Relaxed point defects in Mg3ZnO4 (Pm-3m)

Each is one defect in a periodic cell, named by the atoms that it adds and removes. Nearby atoms may have rearranged, and its site needn't be the most stable one. Unless it was free, the lattice is the bulk crystal's, which may come from another functional.

One interstitial H atom (HMg36O48Zn12, charge +1), loosely relaxed in r2SCAN:
97
Lattice="4.2227 8.4454 4.2227 4.2227 4.2227 -8.4454 -4.2227 8.4454 -4.2227" pbc="T T T"
O 0.007 12.753 -10.669
O 2.097 14.793 -10.557
Mg -2.096 10.556 -8.452
O 0.009 10.573 -8.46
O 2.094 12.674 -8.455
Zn 0.005 8.443 -8.442
O 2.135 8.444 -8.442
Zn 4.23 8.551 -8.427
Mg 2.111 10.571 -8.446
O 4.225 10.589 -8.441
Zn 0.005 12.669 -8.423
Mg 2.129 14.773 -8.42
O 2.108 16.871 -8.44
H 4.211 5.596 -7.857
Mg 2.132 4.232 -6.348
Mg 0.01 6.328 -6.329
O 2.141 6.348 -6.333
Mg -2.094 8.437 -6.343
O 0.008 8.443 -6.334
Mg 2.112 8.458 -6.328
O 4.229 8.461 -6.323
O -2.109 10.552 -6.327
Mg 0.013 10.556 -6.337
O 2.118 10.559 -6.334
Mg 4.228 10.571 -6.321
O 0.002 12.66 -6.317
Mg 2.117 12.665 -6.326
O 4.233 12.667 -6.328
Mg 0.008 14.774 -6.317
O 2.125 14.77 -6.323
Mg 4.232 14.768 -6.326
Mg 2.125 16.878 -6.326
O 4.238 16.871 -6.318
Mg 4.233 18.966 -6.326
Mg 4.23 6.432 -6.143
Zn 0.017 4.208 -4.221
O 2.134 4.224 -4.228
O 0.01 6.325 -4.217
Mg 2.103 6.334 -4.197
O 4.226 6.332 -4.171
O -2.139 8.442 -4.237
Zn 0.009 8.439 -4.224
O 2.123 8.442 -4.218
Zn 4.226 8.473 -4.18
O 0.009 10.542 -4.223
Mg 6.319 10.519 -4.221
Mg -2.044 10.567 -4.229
Mg 2.118 10.555 -4.217
O 4.234 10.564 -4.215
Zn 0.014 12.655 -4.222
O 2.121 12.66 -4.218
Zn 4.226 12.663 -4.22
O 6.384 12.667 -4.235
O 0.008 14.768 -4.224
Mg 2.126 14.768 -4.22
O 4.231 14.771 -4.214
Mg 6.281 14.792 -4.228
O 2.121 16.887 -4.219
Mg 0.013 14.718 -2.156
Mg -2.098 4.215 -2.108
O 0.009 4.202 -2.079
Mg 2.117 4.221 -2.102
O -2.113 6.338 -2.117
Mg 0.004 6.343 -2.109
O 2.11 6.332 -2.099
O -0.005 8.448 -2.119
Mg 2.117 8.446 -2.105
O 4.235 8.447 -2.1
Mg -2.116 8.461 -2.127
Mg 0.012 10.548 -2.111
O 2.124 10.55 -2.108
Mg 4.237 10.561 -2.102
O 6.361 10.558 -2.118
O 0.008 12.642 -2.119
Mg -2.099 12.671 -2.107
Mg 2.128 12.651 -2.112
O 4.247 12.669 -2.114
O 2.118 14.767 -2.105
Zn 0.014 16.592 -0.107
O 0.007 2.146 0.003
O 2.097 4.215 0.007
Mg 2.123 6.341 0.001
O 2.123 8.444 0.004
Zn 4.232 8.432 -0.009
Zn 0.002 8.451 -0.002
O 0.01 10.544 0.004
Mg 2.128 10.545 -0.002
O 4.244 10.55 -0.002
Zn 0.011 12.614 0.005
O 2.137 12.646 0.005
O 0.011 14.666 -0.004
Mg 2.15 14.734 -0.001
O 2.126 6.33 2.116
Mg 2.115 8.442 2.105
O 4.234 8.429 2.116
Mg 4.235 10.542 2.062
O 2.134 10.551 2.122

One interstitial H atom (HMg36O48Zn12, charge -1), loosely relaxed in r2SCAN:
97
Lattice="4.2227 8.4454 4.2227 4.2227 4.2227 -8.4454 -4.2227 8.4454 -4.2227" pbc="T T T"
Mg 2.107 8.442 -10.551
O 0.001 12.662 -10.576
Mg 2.108 12.678 -10.556
O 2.061 8.445 -8.485
Mg 2.124 10.557 -8.457
O 2.127 12.667 -8.451
Zn 4.207 12.687 -8.458
Mg 2.045 14.838 -8.453
Mg 2.121 6.334 -8.448
O -0.007 10.557 -8.441
Zn -0.004 12.567 -8.437
O 2.41 17.019 -8.343
O 4.111 8.568 -6.621
Mg 2.114 8.458 -6.377
Mg 4.21 10.566 -6.379
Mg 4.236 19.003 -6.351
Mg 2.124 4.225 -6.327
O 2.11 6.335 -6.332
Mg 4.226 6.393 -6.266
O 0.002 8.439 -6.34
Mg 6.265 8.44 -6.266
O -2.119 10.541 -6.335
Mg -0.002 10.544 -6.318
O 2.093 10.573 -6.342
O 6.333 10.555 -6.334
O -0.002 12.613 -6.261
Mg 2.101 12.671 -6.347
O 4.222 12.669 -6.33
Mg -0.016 14.73 -6.332
O 2.108 14.785 -6.342
Mg 4.221 14.781 -6.347
Mg 2.153 16.903 -6.345
O 4.264 16.892 -6.288
H 5.039 7.615 -5.021
O 2.031 4.166 -4.215
O -0.001 6.331 -4.228
Mg 2.105 6.286 -4.209
Mg -2.098 6.357 -4.232
Zn 0.007 8.447 -4.224
O 2.123 8.436 -4.231
Zn -4.211 8.461 -4.218
O -2.085 8.451 -4.237
Zn 4.159 8.506 -4.164
O 0.013 10.534 -4.221
O 4.226 10.544 -4.228
Mg -2.113 10.56 -4.216
Mg 2.102 10.566 -4.236
Mg 6.377 10.566 -4.216
Zn -0.01 12.653 -4.208
O 2.128 12.665 -4.228
Zn 4.227 12.663 -4.232
O 6.323 12.667 -4.224
O 0.003 14.783 -4.226
Mg 2.112 14.774 -4.235
O 4.222 14.763 -4.225
O 2.113 16.887 -4.228
Zn 4.226 16.877 -4.224
O 4.089 6.02 -4.098
O -0.012 4.215 -2.111
Mg 2.121 4.208 -2.111
O -2.102 6.337 -2.124
O 2.09 6.326 -2.094
Mg 0 6.35 -2.119
Mg 2.1 8.433 -2.104
O 4.227 8.438 -2.123
O 0.011 8.45 -2.135
O -2.08 10.529 -2.142
Mg -0.001 10.559 -2.113
O 2.125 10.551 -2.121
Mg 4.234 10.562 -2.107
O 6.339 10.573 -2.095
O 0.023 12.667 -2.142
Mg 2.119 12.667 -2.134
O 4.219 12.663 -2.118
Mg 0.002 14.772 -2.111
O 2.123 14.777 -2.123
Mg 4.229 14.775 -2.118
Mg 2.111 16.884 -2.115
Zn 0.001 4.229 -0.083
O -0.001 6.402 -0.05
O -0.001 2.08 -0.014
O 2.126 4.217 -0.004
Mg 2.099 6.321 0.003
O 2.117 8.438 -0.005
Zn 4.217 8.427 -0.01
O 0.017 10.534 -0.006
Mg 2.112 10.533 -0.006
O 4.206 10.535 -0.004
Mg 6.319 10.543 0.001
Zn 0.089 12.678 -0.003
O 2.123 12.665 -0.006
Zn 4.219 12.657 -0.004
O 0.058 14.846 -0.012
Mg 2.109 8.434 2.108
O 4.224 8.439 2.093
O 2.113 10.545 2.102
Mg 4.218 10.536 2.108

One interstitial H atom (HMg36O48Zn12, atomic moments summing to 0.8 μB), loosely relaxed in r2SCAN:
97
Lattice="4.2227 8.4454 4.2227 4.2227 4.2227 -8.4454 -4.2227 8.4454 -4.2227" pbc="T T T"
Mg 2.101 12.668 -10.563
Mg 0.009 10.521 -10.511
O 0.005 12.643 -10.469
Zn 0.007 8.439 -8.431
O 2.106 8.465 -8.437
Zn 4.233 8.596 -8.433
O 0.005 10.54 -8.422
Mg -2.099 10.552 -8.438
Mg 2.106 10.574 -8.439
Zn 0.002 12.658 -8.421
O 2.125 12.672 -8.434
Mg 2.117 14.771 -8.436
O 2.115 16.872 -8.437
H 4.226 5.532 -8.346
Mg 2.134 4.212 -6.337
Mg 0.013 6.328 -6.325
O 2.136 6.328 -6.338
Mg 4.23 6.349 -6.271
Mg -2.107 8.443 -6.318
O 0.014 8.439 -6.331
Mg 2.124 8.443 -6.33
O 4.231 8.464 -6.309
O -2.109 10.559 -6.323
Mg 0.008 10.55 -6.327
O 2.118 10.553 -6.328
Mg 4.227 10.571 -6.309
O 0.01 12.665 -6.331
Mg 2.121 12.661 -6.325
O 4.23 12.668 -6.332
Mg 6.35 12.666 -6.316
Mg 0.008 14.777 -6.328
O 2.12 14.768 -6.328
Mg 4.229 14.769 -6.321
O 6.347 14.778 -6.319
Mg 2.122 16.873 -6.322
O 4.234 16.871 -6.321
Zn 0.018 4.215 -4.217
O 2.114 4.219 -4.21
Mg -2.065 6.295 -4.219
O 0.021 6.323 -4.221
Mg 2.118 6.328 -4.213
O 4.229 6.341 -4.204
O -2.046 8.422 -4.221
Zn 0.017 8.437 -4.222
O 2.114 8.441 -4.215
Zn 4.225 8.442 -4.207
O 4.217 10.541 -4.206
Mg 6.304 10.517 -4.213
Mg -2.064 10.569 -4.226
O 0.013 10.56 -4.219
Mg 2.115 10.552 -4.215
O 6.28 12.642 -4.217
Zn 0.014 12.662 -4.221
O 2.121 12.663 -4.214
Zn 4.216 12.659 -4.213
O 0.018 14.767 -4.226
Mg 2.128 14.775 -4.217
O 4.229 14.776 -4.211
Mg 6.305 14.792 -4.218
O 2.125 16.884 -4.213
Mg -2.095 4.22 -2.099
O 0.01 4.245 -2.119
Mg 2.116 4.23 -2.101
O -2.104 6.329 -2.11
O 2.119 6.341 -2.105
Mg 0.009 6.351 -2.118
O 0.007 8.45 -2.102
Mg 2.12 8.447 -2.103
O 4.232 8.442 -2.101
Mg 0.01 10.549 -2.109
O 6.347 10.536 -2.106
O -2.116 10.557 -2.119
O 2.122 10.553 -2.103
Mg 4.234 10.553 -2.096
O 0.009 12.649 -2.11
Mg -2.107 12.663 -2.108
Mg 2.124 12.657 -2.102
O 4.232 12.663 -2.097
Mg 0.013 14.737 -2.142
O 2.12 14.767 -2.104
O 0.013 2.394 -0.027
O 2.14 4.243 0.006
Mg 2.137 6.349 0.002
O 0.011 6.371 0.01
O 2.115 8.445 0.009
Zn 4.234 8.439 -0.004
Zn 0.004 8.456 0.004
Mg 2.127 10.547 0.008
O 0.009 10.551 0.007
O 4.236 10.551 0.007
Zn 0.011 12.619 0.01
O 2.127 12.648 0.01
O 0.008 14.671 0.006
Zn 0.005 16.588 -0.01
O 2.123 6.326 2.119
O 4.233 8.422 2.074
Mg 4.233 10.568 2.085
